Relaxed point defects in SrY2Te4 (I-42d)

Each is one defect in a periodic cell, named by the atoms that it adds and removes. Nearby atoms may have rearranged, and its site needn't be the most stable one. Unless it was free, the lattice is the bulk crystal's, which may come from another functional.

One Y vacancy (Sr10Te40Y19, net moment 1 μB), relaxed in r2SCAN+rVV10:
69
Lattice="9.5206 0 -9.4895 0 -9.5206 -9.4895 4.7603 -4.7603 -33.2131" pbc="T T T"
Y 11.95 -13.122 -48.614
Y 11.767 -10.829 -43.982
Te 13.504 -7.879 -43.277
Te 11.217 -10.142 -41.045
Te 9.061 -11.719 -40.122
Te 13.482 -6.445 -39.784
Te 5.72 -12.715 -39.58
Te 10.219 -6.378 -38.545
Sr 9.476 -9.42 -37.847
Te 6.348 -8.888 -37.292
Y 5.663 -11.908 -36.652
Te 12.565 -4.106 -36.174
Sr 9.448 -4.748 -35.507
Te 8.798 -11.249 -35.129
Te 10.227 -7.864 -34.976
Y 11.89 -10.659 -34.433
Y 7.108 -8.287 -34.361
Te 5.39 -11.183 -33.743
Sr 4.843 -4.748 -33.227
Te 7.848 -5.6 -32.684
Te 11.327 -4.124 -32.708
Y 10.569 -7.064 -32.039
Te 11.153 -10.133 -31.502
Te 7.835 -8.91 -31.44
Sr 4.768 -9.563 -30.808
Y 6.974 -6.182 -29.774
Y 11.924 -3.596 -29.754
Te 9.96 -6.044 -29.147
Sr 9.576 -9.405 -28.513
Te 3.07 -10.221 -27.92
Te 6.428 -8.852 -27.899
Y 3.583 -7.152 -27.294
Te 6.433 -5.439 -26.797
Sr 9.523 -4.829 -26.027
Te 10.224 -7.882 -25.496
Y 7.16 -8.477 -24.922
Te 4.117 -7.897 -24.389
Sr 4.841 -4.831 -23.774
Te 7.89 -5.469 -23.13
Y 8.429 -2.392 -22.593
Te 7.85 -8.867 -21.971
Sr 4.743 -9.528 -21.395
Te 3.993 -6.453 -20.725
Te 5.449 -3.137 -20.749
Y 7.112 -5.838 -20.195
Te 10.075 -6.399 -19.62
Te 8.856 -3.033 -19.604
Te 3.144 -10.129 -18.389
Te 6.504 -8.782 -18.378
Y 5.951 -2.404 -17.809
Y 3.838 -7.099 -17.737
Te 3.094 -4.081 -17.274
Te 6.493 -5.425 -17.182
Sr 9.652 -4.851 -16.621
Te 8.839 -1.716 -16.031
Te 5.442 -1.694 -14.876
Te 4.107 -7.869 -14.821
Sr 4.711 -4.766 -14.199
Te 7.804 -5.491 -13.669
Te 1.641 -4.014 -13.669
Y 8.367 -2.41 -13.055
Y 1.168 -7.14 -13.012
Te 3.954 -6.438 -11.284
Te 5.392 -3.111 -11.268
Y 2.374 -3.836 -10.695
Y 5.913 -2.286 -8.335
Te 3.138 -3.75 -7.682
Y 2.385 -1.07 -5.955
Te 1.624 -0.728 -3.004
